Relaxed structures from a DFT study of a neutral P atom on As's site in clean GaAs(001)-β2(2×4)

They can include metastable forms and reference structures, such as a clean host or a free molecule. Learned potentials proposed many of the starting structures, and made any amorphous part.

A slab (As87Ga76H24P), relaxed in r2SCAN+rVV10 with the first 56 atoms held:
188
Lattice="15.9741 0 0 0 15.9741 0 0 0 27.5" pbc="T T F"
H 0.833 0 6
H 3.16 0 6
H 7.154 0 6
H 8.82 0 6
H 11.147 0 6
H 15.141 0 6
H 3.16 3.994 6
H 4.827 3.994 6
H 7.154 3.994 6
H 11.147 3.994 6
H 12.814 3.994 6
H 15.141 3.994 6
H 0.833 7.987 6
H 3.16 7.987 6
H 7.154 7.987 6
H 8.82 7.987 6
H 11.147 7.987 6
H 15.141 7.987 6
H 3.16 11.981 6
H 4.827 11.981 6
H 7.154 11.981 6
H 11.147 11.981 6
H 12.814 11.981 6
H 15.141 11.981 6
As 1.997 0 6.994
As 5.99 0 6.994
As 9.984 0 6.994
As 13.977 0 6.994
As 1.997 3.994 6.994
As 5.99 3.994 6.994
As 9.984 3.994 6.994
As 13.977 3.994 6.994
As 1.997 7.987 6.994
As 5.99 7.987 6.994
As 9.984 7.987 6.994
As 13.977 7.987 6.994
As 1.997 11.981 6.994
As 5.99 11.981 6.994
As 9.984 11.981 6.994
As 13.977 11.981 6.994
Ga 1.997 1.997 8.406
Ga 5.99 1.997 8.406
Ga 9.984 1.997 8.406
Ga 13.977 1.997 8.406
Ga 1.997 5.99 8.406
Ga 5.99 5.99 8.406
Ga 9.984 5.99 8.406
Ga 13.977 5.99 8.406
Ga 1.997 9.984 8.406
Ga 5.99 9.984 8.406
Ga 9.984 9.984 8.406
Ga 13.977 9.984 8.406
Ga 1.997 13.977 8.406
Ga 5.99 13.977 8.406
Ga 9.984 13.977 8.406
Ga 13.977 13.977 8.406
As 0.019 2.019 9.822
As 4.008 1.956 9.828
As 8.013 2.024 9.83
As 12.001 1.952 9.823
As 0.02 5.964 9.812
As 4.015 6.032 9.808
As 8.004 5.959 9.809
As 12 6.036 9.811
As 4.008 9.944 9.829
As 12.001 9.94 9.823
As 0.019 10.008 9.823
As 8.013 10.011 9.829
As 8.004 13.947 9.809
As 0.02 13.952 9.812
As 4.015 14.02 9.808
As 12 14.024 9.811
Ga 0.1 3.997 11.241
Ga 4.037 4.008 11.184
Ga 12.039 4 11.173
Ga 0.049 7.979 11.222
Ga 8.049 7.971 11.214
Ga 0.1 11.986 11.241
Ga 4.037 11.996 11.185
Ga 12.039 11.988 11.174
Ga 0.049 15.967 11.225
Ga 8.049 15.958 11.215
Ga 8.102 4.006 11.252
Ga 4.091 7.973 11.28
Ga 12.091 7.981 11.286
Ga 8.102 11.994 11.253
Ga 4.091 15.96 11.281
Ga 12.091 15.968 11.287
As 2.075 4.025 12.642
As 6.053 3.992 12.587
As 10.095 4.025 12.642
As 14.04 4.011 12.589
As 2.075 12.015 12.643
As 6.053 11.981 12.588
As 10.095 12.014 12.642
As 14.041 12 12.589
As 2.058 7.954 12.653
As 6.084 7.983 12.678
As 10.051 7.954 12.653
As 14.071 7.968 12.703
As 2.059 15.942 12.656
As 10.051 15.941 12.655
As 6.085 15.97 12.68
As 14.07 15.956 12.705
Ga 2.098 2.013 13.997
Ga 6.065 2.03 14.041
Ga 10.035 2.011 13.994
Ga 14.051 2.046 14.028
Ga 6.065 5.951 14.038
Ga 2.096 10 13.992
Ga 6.064 10.017 14.039
Ga 10.036 9.999 13.992
Ga 14.053 10.032 14.024
Ga 6.066 13.939 14.042
Ga 14.053 5.937 14.096
Ga 2.003 5.971 14.129
Ga 10.128 5.971 14.13
Ga 14.052 13.925 14.1
Ga 2.005 13.959 14.134
Ga 10.129 13.959 14.133
As 0.119 2.047 15.375
As 4.069 2.047 15.442
As 12.01 2.033 15.378
As 8.064 2.054 15.437
As 8.067 5.924 15.45
As 0.12 10.033 15.374
As 4.066 10.034 15.437
As 8.064 10.045 15.434
As 12.013 10.02 15.373
As 4.063 5.933 15.45
As 4.067 13.922 15.456
As 8.068 13.912 15.455
As 0.007 5.953 15.607
As 12.127 5.958 15.607
As 0.007 13.941 15.609
As 12.125 13.945 15.613
Ga 4.055 0.001 16.749
Ga 8.079 0.001 16.736
Ga 4.046 7.986 16.74
Ga 8.078 7.989 16.726
Ga 12.298 0.118 16.838
Ga 15.809 0.122 16.827
Ga 12.306 8.104 16.83
Ga 15.81 8.107 16.826
Ga 12.215 3.871 16.982
Ga 15.892 3.873 16.988
Ga 4.122 3.99 16.963
Ga 8.016 3.985 16.965
Ga 12.216 11.853 16.982
Ga 15.892 11.858 16.987
Ga 4.121 11.973 16.962
Ga 8.019 11.973 16.968
As 1.966 0.014 18.098
As 6.07 0.001 18.078
As 10.161 0.016 18.097
As 1.966 7.998 18.1
As 6.064 7.986 18.058
As 10.166 8.005 18.079
As 14.058 0.707 18.441
As 2.084 3.982 18.403
As 10.049 3.987 18.408
As 14.058 8.691 18.439
As 2.083 11.967 18.401
As 10.054 11.963 18.411
As 14.051 3.233 18.501
As 6.071 3.988 18.509
As 14.053 11.216 18.5
As 6.07 11.967 18.507
Ga 2.678 6.13 19.446
Ga 9.442 6.145 19.418
Ga 2.664 14.117 19.446
Ga 9.47 14.118 19.448
Ga 2.683 1.854 19.473
Ga 9.448 1.857 19.477
Ga 2.684 9.84 19.473
Ga 9.443 9.829 19.469
Ga 6.07 1.778 19.742
Ga 6.092 6.209 19.722
Ga 6.067 9.751 19.728
Ga 6.07 14.182 19.726
P 8.007 6.729 21.099
As 4.144 6.721 21.234
As 8.001 9.112 21.236
As 4.124 14.706 21.237
As 8.013 14.706 21.242
As 4.131 1.238 21.26
As 8.004 1.238 21.266
As 4.138 9.227 21.257

A slab (As87Ga76H24P), relaxed in r2SCAN+rVV10 with the first 56 atoms held:
188
Lattice="15.9741 0 0 0 15.9741 0 0 0 27.5" pbc="T T F"
H 0.833 0 6
H 3.16 0 6
H 7.154 0 6
H 8.82 0 6
H 11.147 0 6
H 15.141 0 6
H 3.16 3.994 6
H 4.827 3.994 6
H 7.154 3.994 6
H 11.147 3.994 6
H 12.814 3.994 6
H 15.141 3.994 6
H 0.833 7.987 6
H 3.16 7.987 6
H 7.154 7.987 6
H 8.82 7.987 6
H 11.147 7.987 6
H 15.141 7.987 6
H 3.16 11.981 6
H 4.827 11.981 6
H 7.154 11.981 6
H 11.147 11.981 6
H 12.814 11.981 6
H 15.141 11.981 6
As 1.997 0 6.994
As 5.99 0 6.994
As 9.984 0 6.994
As 13.977 0 6.994
As 1.997 3.994 6.994
As 5.99 3.994 6.994
As 9.984 3.994 6.994
As 13.977 3.994 6.994
As 1.997 7.987 6.994
As 5.99 7.987 6.994
As 9.984 7.987 6.994
As 13.977 7.987 6.994
As 1.997 11.981 6.994
As 5.99 11.981 6.994
As 9.984 11.981 6.994
As 13.977 11.981 6.994
Ga 1.997 1.997 8.406
Ga 5.99 1.997 8.406
Ga 9.984 1.997 8.406
Ga 13.977 1.997 8.406
Ga 1.997 5.99 8.406
Ga 5.99 5.99 8.406
Ga 9.984 5.99 8.406
Ga 13.977 5.99 8.406
Ga 1.997 9.984 8.406
Ga 5.99 9.984 8.406
Ga 9.984 9.984 8.406
Ga 13.977 9.984 8.406
Ga 1.997 13.977 8.406
Ga 5.99 13.977 8.406
Ga 9.984 13.977 8.406
Ga 13.977 13.977 8.406
As 0.02 2.019 9.823
As 4.008 1.956 9.828
As 8.013 2.024 9.83
As 12.001 1.952 9.823
As 0.02 5.964 9.812
As 4.015 6.032 9.808
As 8.004 5.959 9.809
As 12 6.036 9.811
As 4.008 9.944 9.829
As 12.001 9.94 9.823
As 0.019 10.008 9.823
As 8.013 10.011 9.83
As 8.004 13.947 9.809
As 0.02 13.952 9.812
As 4.015 14.02 9.808
As 12 14.024 9.811
Ga 0.1 3.997 11.241
Ga 4.037 4.008 11.185
Ga 12.039 4 11.173
Ga 0.049 7.979 11.222
Ga 8.049 7.971 11.214
Ga 0.1 11.987 11.241
Ga 4.037 11.996 11.185
Ga 12.039 11.988 11.174
Ga 0.049 15.966 11.225
Ga 8.049 15.958 11.215
Ga 8.102 4.006 11.252
Ga 4.091 7.973 11.28
Ga 12.091 7.981 11.286
Ga 8.102 11.994 11.252
Ga 4.092 15.961 11.281
Ga 12.091 15.968 11.287
As 2.075 4.025 12.643
As 6.053 3.992 12.588
As 10.095 4.025 12.642
As 14.04 4.011 12.589
As 2.075 12.015 12.642
As 6.053 11.981 12.587
As 10.095 12.014 12.643
As 14.04 12 12.589
As 2.058 7.954 12.654
As 6.084 7.983 12.678
As 10.051 7.954 12.653
As 14.071 7.968 12.703
As 2.06 15.941 12.656
As 10.051 15.941 12.655
As 6.085 15.971 12.68
As 14.07 15.955 12.705
Ga 2.098 2.012 13.996
Ga 6.066 2.03 14.042
Ga 10.035 2.011 13.995
Ga 14.051 2.045 14.027
Ga 6.065 5.952 14.039
Ga 2.095 10.001 13.992
Ga 6.064 10.017 14.039
Ga 10.035 9.999 13.992
Ga 14.052 10.033 14.024
Ga 6.065 13.939 14.041
Ga 14.054 5.937 14.096
Ga 2.004 5.971 14.13
Ga 10.129 5.971 14.13
Ga 14.052 13.924 14.1
Ga 2.006 13.959 14.134
Ga 10.129 13.959 14.132
As 0.119 2.046 15.374
As 4.069 2.046 15.441
As 12.01 2.032 15.378
As 8.065 2.056 15.439
As 8.068 5.923 15.449
As 0.119 10.034 15.373
As 4.066 10.035 15.435
As 8.063 10.045 15.434
As 12.012 10.02 15.373
As 4.064 5.934 15.452
As 4.067 13.921 15.458
As 8.067 13.914 15.452
As 0.007 5.954 15.608
As 12.127 5.957 15.607
As 0.007 13.94 15.61
As 12.125 13.944 15.612
Ga 4.055 0.001 16.749
Ga 8.079 0.001 16.737
Ga 4.046 7.989 16.739
Ga 8.078 7.987 16.726
Ga 12.299 0.117 16.838
Ga 15.809 0.121 16.826
Ga 12.306 8.104 16.83
Ga 15.81 8.109 16.826
Ga 12.217 3.87 16.982
Ga 15.892 3.872 16.987
Ga 4.121 3.989 16.962
Ga 8.019 3.988 16.968
Ga 12.214 11.852 16.982
Ga 15.891 11.858 16.988
Ga 4.122 11.971 16.963
Ga 8.016 11.976 16.965
As 1.967 0.013 18.098
As 6.071 0.001 18.078
As 10.161 0.011 18.097
As 1.966 8.003 18.1
As 6.064 7.991 18.058
As 10.167 7.996 18.079
As 14.058 0.706 18.441
As 2.083 3.981 18.401
As 10.054 3.985 18.411
As 14.058 8.691 18.439
As 2.084 11.966 18.403
As 10.049 11.961 18.408
As 14.053 3.232 18.501
As 6.07 3.986 18.507
As 14.052 11.216 18.5
As 6.071 11.965 18.509
Ga 2.665 6.131 19.445
Ga 9.461 6.141 19.441
Ga 9.423 9.826 19.446
Ga 2.665 14.117 19.446
Ga 9.467 14.114 19.449
Ga 2.683 1.854 19.473
Ga 9.452 1.853 19.476
Ga 2.696 9.841 19.473
Ga 6.07 1.777 19.743
Ga 6.066 6.208 19.712
Ga 6.09 9.75 19.739
Ga 6.07 14.181 19.726
P 7.999 9.215 21.122
As 4.129 6.716 21.234
As 8.007 6.83 21.215
As 4.124 14.706 21.237
As 8.011 14.706 21.244
As 4.131 1.238 21.26
As 8.005 1.238 21.265
As 4.15 9.223 21.257

A slab (As87Ga76H24P), relaxed in r2SCAN+rVV10 with the first 56 atoms held:
188
Lattice="15.9741 0 0 0 15.9741 0 0 0 27.5" pbc="T T F"
H 0.833 0 6
H 3.16 0 6
H 7.154 0 6
H 8.82 0 6
H 11.147 0 6
H 15.141 0 6
H 3.16 3.994 6
H 4.827 3.994 6
H 7.154 3.994 6
H 11.147 3.994 6
H 12.814 3.994 6
H 15.141 3.994 6
H 0.833 7.987 6
H 3.16 7.987 6
H 7.154 7.987 6
H 8.82 7.987 6
H 11.147 7.987 6
H 15.141 7.987 6
H 3.16 11.981 6
H 4.827 11.981 6
H 7.154 11.981 6
H 11.147 11.981 6
H 12.814 11.981 6
H 15.141 11.981 6
As 1.997 0 6.994
As 5.99 0 6.994
As 9.984 0 6.994
As 13.977 0 6.994
As 1.997 3.994 6.994
As 5.99 3.994 6.994
As 9.984 3.994 6.994
As 13.977 3.994 6.994
As 1.997 7.987 6.994
As 5.99 7.987 6.994
As 9.984 7.987 6.994
As 13.977 7.987 6.994
As 1.997 11.981 6.994
As 5.99 11.981 6.994
As 9.984 11.981 6.994
As 13.977 11.981 6.994
Ga 1.997 1.997 8.406
Ga 5.99 1.997 8.406
Ga 9.984 1.997 8.406
Ga 13.977 1.997 8.406
Ga 1.997 5.99 8.406
Ga 5.99 5.99 8.406
Ga 9.984 5.99 8.406
Ga 13.977 5.99 8.406
Ga 1.997 9.984 8.406
Ga 5.99 9.984 8.406
Ga 9.984 9.984 8.406
Ga 13.977 9.984 8.406
Ga 1.997 13.977 8.406
Ga 5.99 13.977 8.406
Ga 9.984 13.977 8.406
Ga 13.977 13.977 8.406
As 0.02 2.022 9.823
As 4.007 1.957 9.828
As 8.014 2.025 9.829
As 12.001 1.955 9.824
As 0.02 5.964 9.812
As 4.015 6.033 9.808
As 8.004 5.96 9.808
As 11.999 6.037 9.812
As 4.008 9.944 9.828
As 12.001 9.94 9.823
As 0.02 10.007 9.823
As 8.013 10.011 9.829
As 0.021 13.949 9.813
As 8.005 13.946 9.808
As 4.015 14.019 9.808
As 11.999 14.022 9.812
Ga 0.103 4.001 11.244
Ga 4.036 4.009 11.185
Ga 12.036 4.003 11.177
Ga 0.049 7.979 11.223
Ga 8.048 7.971 11.214
Ga 0.103 11.983 11.244
Ga 4.036 11.995 11.185
Ga 12.036 11.986 11.176
Ga 0.048 15.966 11.22
Ga 8.05 15.958 11.213
Ga 8.103 4.007 11.252
Ga 4.092 7.973 11.279
Ga 12.09 7.981 11.287
Ga 8.103 11.993 11.252
Ga 4.091 15.96 11.278
Ga 12.091 15.968 11.284
As 2.079 4.031 12.649
As 6.054 3.992 12.585
As 10.091 4.031 12.649
As 14.04 4.012 12.588
As 2.079 12.008 12.649
As 6.054 11.981 12.585
As 10.091 12.007 12.648
As 14.04 11.999 12.588
As 2.06 7.954 12.654
As 6.085 7.984 12.678
As 10.049 7.954 12.654
As 14.071 7.968 12.701
As 2.058 15.941 12.651
As 10.051 15.941 12.651
As 6.085 15.971 12.675
As 14.071 15.955 12.7
Ga 2.096 2.011 13.991
Ga 6.065 2.029 14.036
Ga 10.035 2.011 13.991
Ga 14.051 2.044 14.023
Ga 6.066 5.95 14.037
Ga 2.103 9.991 14.002
Ga 6.065 10.02 14.037
Ga 10.028 9.991 14.002
Ga 14.052 10.032 14.022
Ga 6.066 13.941 14.036
Ga 14.053 5.938 14.096
Ga 2.011 5.98 14.14
Ga 10.121 5.979 14.14
Ga 14.053 13.926 14.095
Ga 2.004 13.96 14.129
Ga 10.129 13.959 14.129
As 0.119 2.046 15.371
As 4.068 2.043 15.433
As 12.012 2.03 15.372
As 8.064 2.053 15.432
As 0.119 10.034 15.371
As 4.078 10.024 15.447
As 8.053 10.033 15.446
As 12.012 10.018 15.372
As 4.065 13.925 15.449
As 8.067 13.915 15.448
As 4.076 5.945 15.462
As 8.057 5.936 15.461
As 0.007 5.953 15.607
As 12.126 5.958 15.607
As 0.006 13.941 15.606
As 12.126 13.946 15.607
Ga 4.055 0.001 16.745
Ga 8.078 0.001 16.733
Ga 12.3 0.117 16.834
Ga 15.808 0.121 16.823
Ga 4.117 7.988 16.778
Ga 8.017 7.988 16.767
Ga 12.295 8.104 16.832
Ga 15.814 8.108 16.821
Ga 4.12 3.985 16.95
Ga 12.217 3.866 16.975
Ga 15.891 3.87 16.984
Ga 8.016 3.985 16.957
Ga 12.218 11.855 16.976
Ga 15.89 11.859 16.984
Ga 4.119 11.977 16.95
Ga 8.016 11.977 16.958
As 1.966 0.014 18.093
As 6.07 0.002 18.074
As 10.162 0.014 18.091
As 1.985 8.002 18.08
P 6.07 7.988 18.076
As 10.145 8.002 18.078
As 14.058 0.705 18.438
As 2.084 3.979 18.392
As 10.054 3.979 18.395
As 14.058 8.689 18.436
As 2.083 11.97 18.393
As 10.055 11.97 18.395
As 14.052 3.231 18.497
As 6.066 3.989 18.49
As 14.052 11.215 18.497
As 6.066 11.963 18.49
Ga 2.662 6.131 19.431
Ga 9.472 6.131 19.432
Ga 2.663 14.118 19.441
Ga 9.471 14.117 19.441
Ga 2.682 1.855 19.468
Ga 9.453 1.855 19.469
Ga 2.682 9.842 19.461
Ga 9.453 9.842 19.462
Ga 6.068 1.781 19.738
Ga 6.068 6.233 19.658
Ga 6.068 9.726 19.674
Ga 6.069 14.179 19.722
As 4.143 6.721 21.203
As 7.993 6.72 21.205
As 4.151 9.222 21.227
As 7.985 9.222 21.229
As 4.123 14.706 21.233
As 8.013 14.705 21.235
As 4.13 1.239 21.255
As 8.006 1.239 21.257

A slab (As87Ga76H24P), relaxed in r2SCAN+rVV10 with the first 56 atoms held:
188
Lattice="15.9741 0 0 0 15.9741 0 0 0 27.5" pbc="T T F"
H 0.833 0 6
H 3.16 0 6
H 7.154 0 6
H 8.82 0 6
H 11.147 0 6
H 15.141 0 6
H 3.16 3.994 6
H 4.827 3.994 6
H 7.154 3.994 6
H 11.147 3.994 6
H 12.814 3.994 6
H 15.141 3.994 6
H 0.833 7.987 6
H 3.16 7.987 6
H 7.154 7.987 6
H 8.82 7.987 6
H 11.147 7.987 6
H 15.141 7.987 6
H 3.16 11.981 6
H 4.827 11.981 6
H 7.154 11.981 6
H 11.147 11.981 6
H 12.814 11.981 6
H 15.141 11.981 6
As 1.997 0 6.994
As 5.99 0 6.994
As 9.984 0 6.994
As 13.977 0 6.994
As 1.997 3.994 6.994
As 5.99 3.994 6.994
As 9.984 3.994 6.994
As 13.977 3.994 6.994
As 1.997 7.987 6.994
As 5.99 7.987 6.994
As 9.984 7.987 6.994
As 13.977 7.987 6.994
As 1.997 11.981 6.994
As 5.99 11.981 6.994
As 9.984 11.981 6.994
As 13.977 11.981 6.994
Ga 1.997 1.997 8.406
Ga 5.99 1.997 8.406
Ga 9.984 1.997 8.406
Ga 13.977 1.997 8.406
Ga 1.997 5.99 8.406
Ga 5.99 5.99 8.406
Ga 9.984 5.99 8.406
Ga 13.977 5.99 8.406
Ga 1.997 9.984 8.406
Ga 5.99 9.984 8.406
Ga 9.984 9.984 8.406
Ga 13.977 9.984 8.406
Ga 1.997 13.977 8.406
Ga 5.99 13.977 8.406
Ga 9.984 13.977 8.406
Ga 13.977 13.977 8.406
As 0.019 2.022 9.823
As 4.008 1.957 9.829
As 8.013 2.025 9.829
As 12.002 1.953 9.822
As 0.02 5.964 9.812
As 4.015 6.032 9.809
As 8.004 5.96 9.808
As 12 6.036 9.811
As 4.007 9.944 9.829
As 12.001 9.94 9.822
As 0.019 10.007 9.823
As 8.013 10.011 9.829
As 0.02 13.949 9.813
As 8.004 13.947 9.808
As 4.015 14.018 9.809
As 12 14.023 9.811
Ga 0.098 4 11.244
Ga 4.037 4.009 11.187
Ga 12.041 4.001 11.173
Ga 0.048 7.979 11.223
Ga 8.05 7.971 11.214
Ga 0.098 11.983 11.245
Ga 4.036 11.994 11.188
Ga 12.041 11.988 11.173
Ga 0.051 15.966 11.221
Ga 8.049 15.959 11.213
Ga 8.102 4.007 11.252
Ga 4.09 7.973 11.28
Ga 12.09 7.981 11.286
Ga 8.101 11.994 11.251
Ga 4.091 15.96 11.279
Ga 12.093 15.968 11.285
As 2.075 4.027 12.645
As 6.055 3.996 12.59
As 10.096 4.025 12.639
As 14.038 4.017 12.595
As 2.074 12.011 12.646
As 6.054 11.978 12.59
As 10.095 12.016 12.638
As 14.038 11.993 12.595
As 10.052 15.941 12.649
As 2.058 7.954 12.655
As 6.084 7.984 12.677
As 10.05 7.954 12.652
As 14.07 7.968 12.702
As 2.059 15.94 12.654
As 6.085 15.971 12.677
As 14.074 15.955 12.7
Ga 2.098 2.011 13.994
Ga 6.066 2.03 14.039
Ga 10.038 2.011 13.989
Ga 14.055 2.044 14.023
Ga 6.066 5.957 14.042
Ga 2.092 9.997 13.998
Ga 6.064 10.013 14.042
Ga 10.036 10.003 13.987
Ga 14.046 10.024 14.034
Ga 6.066 13.94 14.039
Ga 14.047 5.946 14.106
Ga 2.002 5.973 14.134
Ga 10.131 5.969 14.127
Ga 14.056 13.926 14.095
Ga 2.005 13.959 14.133
Ga 10.13 13.961 14.127
As 0.121 2.045 15.374
As 4.07 2.046 15.439
As 12.015 2.029 15.369
As 8.067 2.054 15.432
As 8.072 5.929 15.45
As 0.115 10.026 15.381
As 4.066 10.033 15.44
As 8.068 10.042 15.433
As 12.003 10.01 15.379
As 8.07 13.916 15.447
As 4.064 5.936 15.455
As 4.067 13.923 15.454
As 0.004 5.954 15.613
As 12.117 5.967 15.616
As 0.007 13.938 15.611
As 12.128 13.949 15.603
Ga 4.057 0.001 16.748
Ga 8.083 0.002 16.733
Ga 4.056 7.989 16.748
Ga 8.111 7.99 16.734
Ga 12.302 0.118 16.834
Ga 15.811 0.12 16.826
Ga 15.79 8.104 16.837
Ga 12.222 8.106 16.872
Ga 12.22 3.867 16.967
Ga 15.893 3.87 16.987
Ga 4.123 3.987 16.959
Ga 8.023 3.987 16.957
Ga 12.219 11.859 16.966
Ga 15.888 11.854 16.99
Ga 4.121 11.975 16.96
Ga 8.02 11.977 16.957
As 1.969 0.014 18.098
As 6.074 0.002 18.074
As 10.166 0.015 18.092
As 1.962 8.002 18.103
As 6.086 7.989 18.063
P 10.125 8.004 18.057
As 14.059 0.706 18.438
As 2.087 3.982 18.402
As 10.066 3.994 18.384
As 14.025 8.69 18.443
As 2.085 11.967 18.403
As 10.063 11.958 18.383
As 14.05 3.232 18.495
As 6.076 3.982 18.498
As 14.042 11.217 18.498
As 6.074 11.972 18.498
Ga 2.677 6.132 19.444
Ga 9.496 6.179 19.37
Ga 9.477 9.798 19.4
Ga 2.669 14.117 19.445
Ga 9.479 14.109 19.442
Ga 2.689 1.854 19.472
Ga 9.462 1.866 19.47
Ga 2.696 9.841 19.473
Ga 6.077 1.777 19.737
Ga 6.09 6.197 19.71
Ga 6.09 9.763 19.727
Ga 6.076 14.184 19.721
As 4.151 6.719 21.227
As 8.061 6.722 21.192
As 8.053 9.223 21.217
As 4.132 14.707 21.234
As 8.022 14.706 21.235
As 4.14 1.238 21.257
As 8.015 1.24 21.257
As 4.158 9.225 21.251

A slab (As87Ga76H24P), relaxed in r2SCAN+rVV10 with the first 56 atoms held:
188
Lattice="15.9741 0 0 0 15.9741 0 0 0 27.5" pbc="T T F"
H 0.833 0 6
H 3.16 0 6
H 7.154 0 6
H 8.82 0 6
H 11.147 0 6
H 15.141 0 6
H 3.16 3.994 6
H 4.827 3.994 6
H 7.154 3.994 6
H 11.147 3.994 6
H 12.814 3.994 6
H 15.141 3.994 6
H 0.833 7.987 6
H 3.16 7.987 6
H 7.154 7.987 6
H 8.82 7.987 6
H 11.147 7.987 6
H 15.141 7.987 6
H 3.16 11.981 6
H 4.827 11.981 6
H 7.154 11.981 6
H 11.147 11.981 6
H 12.814 11.981 6
H 15.141 11.981 6
As 1.997 0 6.994
As 5.99 0 6.994
As 9.984 0 6.994
As 13.977 0 6.994
As 1.997 3.994 6.994
As 5.99 3.994 6.994
As 9.984 3.994 6.994
As 13.977 3.994 6.994
As 1.997 7.987 6.994
As 5.99 7.987 6.994
As 9.984 7.987 6.994
As 13.977 7.987 6.994
As 1.997 11.981 6.994
As 5.99 11.981 6.994
As 9.984 11.981 6.994
As 13.977 11.981 6.994
Ga 1.997 1.997 8.406
Ga 5.99 1.997 8.406
Ga 9.984 1.997 8.406
Ga 13.977 1.997 8.406
Ga 1.997 5.99 8.406
Ga 5.99 5.99 8.406
Ga 9.984 5.99 8.406
Ga 13.977 5.99 8.406
Ga 1.997 9.984 8.406
Ga 5.99 9.984 8.406
Ga 9.984 9.984 8.406
Ga 13.977 9.984 8.406
Ga 1.997 13.977 8.406
Ga 5.99 13.977 8.406
Ga 9.984 13.977 8.406
Ga 13.977 13.977 8.406
As 0.02 2.02 9.823
As 4.008 1.956 9.828
As 8.013 2.023 9.829
As 12.001 1.952 9.823
As 0.02 5.965 9.812
As 4.015 6.033 9.808
As 8.004 5.96 9.808
As 11.999 6.037 9.812
As 4.007 9.944 9.828
As 12.001 9.939 9.823
As 0.02 10.007 9.823
As 8.014 10.011 9.829
As 8.004 13.946 9.808
As 0.02 13.952 9.812
As 4.015 14.019 9.808
As 11.999 14.024 9.812
Ga 0.1 3.998 11.24
Ga 4.038 4.008 11.183
Ga 12.039 4.001 11.172
Ga 0.051 7.979 11.225
Ga 8.049 7.972 11.215
Ga 0.1 11.985 11.241
Ga 4.037 11.996 11.185
Ga 12.039 11.988 11.173
Ga 0.051 15.967 11.225
Ga 8.049 15.958 11.215
Ga 8.102 4.007 11.251
Ga 4.091 7.974 11.28
Ga 12.089 7.981 11.289
Ga 8.102 11.994 11.252
Ga 4.091 15.96 11.28
Ga 12.088 15.969 11.289
As 2.076 4.027 12.641
As 6.054 3.993 12.586
As 10.094 4.026 12.641
As 14.04 4.012 12.586
As 2.075 12.014 12.642
As 6.054 11.98 12.586
As 10.095 12.013 12.642
As 14.04 11.999 12.588
As 2.061 7.952 12.658
As 6.085 7.985 12.678
As 10.048 7.952 12.658
As 14.071 7.97 12.702
As 2.061 15.944 12.658
As 10.048 15.943 12.658
As 6.085 15.968 12.677
As 14.071 15.953 12.702
Ga 2.101 2.017 13.998
Ga 6.065 2.027 14.036
Ga 10.03 2.017 13.997
Ga 14.051 2.043 14.02
Ga 6.066 5.954 14.036
Ga 2.097 10 13.994
Ga 6.065 10.019 14.04
Ga 10.035 10 13.994
Ga 14.052 10.033 14.026
Ga 6.066 13.937 14.04
Ga 14.053 5.939 14.093
Ga 2.009 5.967 14.135
Ga 10.124 5.967 14.135
Ga 14.053 13.923 14.099
Ga 2.004 13.959 14.132
Ga 10.128 13.958 14.132
As 0.118 2.045 15.368
As 12.012 2.029 15.37
As 4.075 2.053 15.442
As 8.056 2.063 15.44
As 0.12 10.036 15.374
As 4.068 10.036 15.439
As 8.064 10.046 15.437
As 12.011 10.02 15.376
As 4.073 5.928 15.457
As 8.06 5.918 15.456
As 4.065 13.919 15.454
As 8.067 13.91 15.453
As 0.006 5.955 15.604
As 12.127 5.96 15.605
As 0.007 13.94 15.61
As 12.126 13.944 15.611
Ga 4.054 0.002 16.738
Ga 8.079 0.002 16.726
Ga 4.054 7.986 16.738
Ga 8.079 7.987 16.726
Ga 12.3 0.118 16.835
Ga 15.808 0.122 16.824
Ga 12.3 8.104 16.835
Ga 15.809 8.109 16.823
Ga 12.215 3.868 16.967
Ga 15.893 3.872 16.976
Ga 4.168 3.987 16.979
Ga 7.968 3.987 16.986
Ga 12.215 11.854 16.983
Ga 15.893 11.858 16.992
Ga 4.119 11.974 16.966
Ga 8.016 11.974 16.973
As 1.967 0.014 18.091
As 6.07 0.016 18.064
As 10.162 0.014 18.088
As 1.967 8 18.09
As 6.07 7.973 18.064
As 10.161 8 18.088
As 14.058 0.711 18.437
As 2.096 3.98 18.378
As 10.042 3.979 18.38
As 14.058 8.69 18.439
As 2.086 11.967 18.412
As 10.052 11.967 18.414
As 14.052 3.237 18.492
P 6.067 3.983 18.465
As 14.052 11.216 18.502
As 6.066 11.97 18.513
Ga 2.658 6.122 19.43
Ga 9.476 6.122 19.43
Ga 2.668 14.126 19.449
Ga 9.466 14.125 19.448
Ga 2.676 1.86 19.459
Ga 9.458 1.861 19.46
Ga 2.688 9.832 19.476
Ga 9.447 9.832 19.476
Ga 6.069 1.843 19.676
Ga 6.069 6.13 19.66
Ga 6.069 9.743 19.736
Ga 6.069 14.203 19.72
As 4.149 1.279 21.229
As 7.988 1.279 21.231
As 4.14 6.677 21.205
As 7.996 6.677 21.207
As 4.131 14.745 21.231
As 8.005 14.744 21.233
As 4.138 9.185 21.253
As 7.998 9.186 21.255
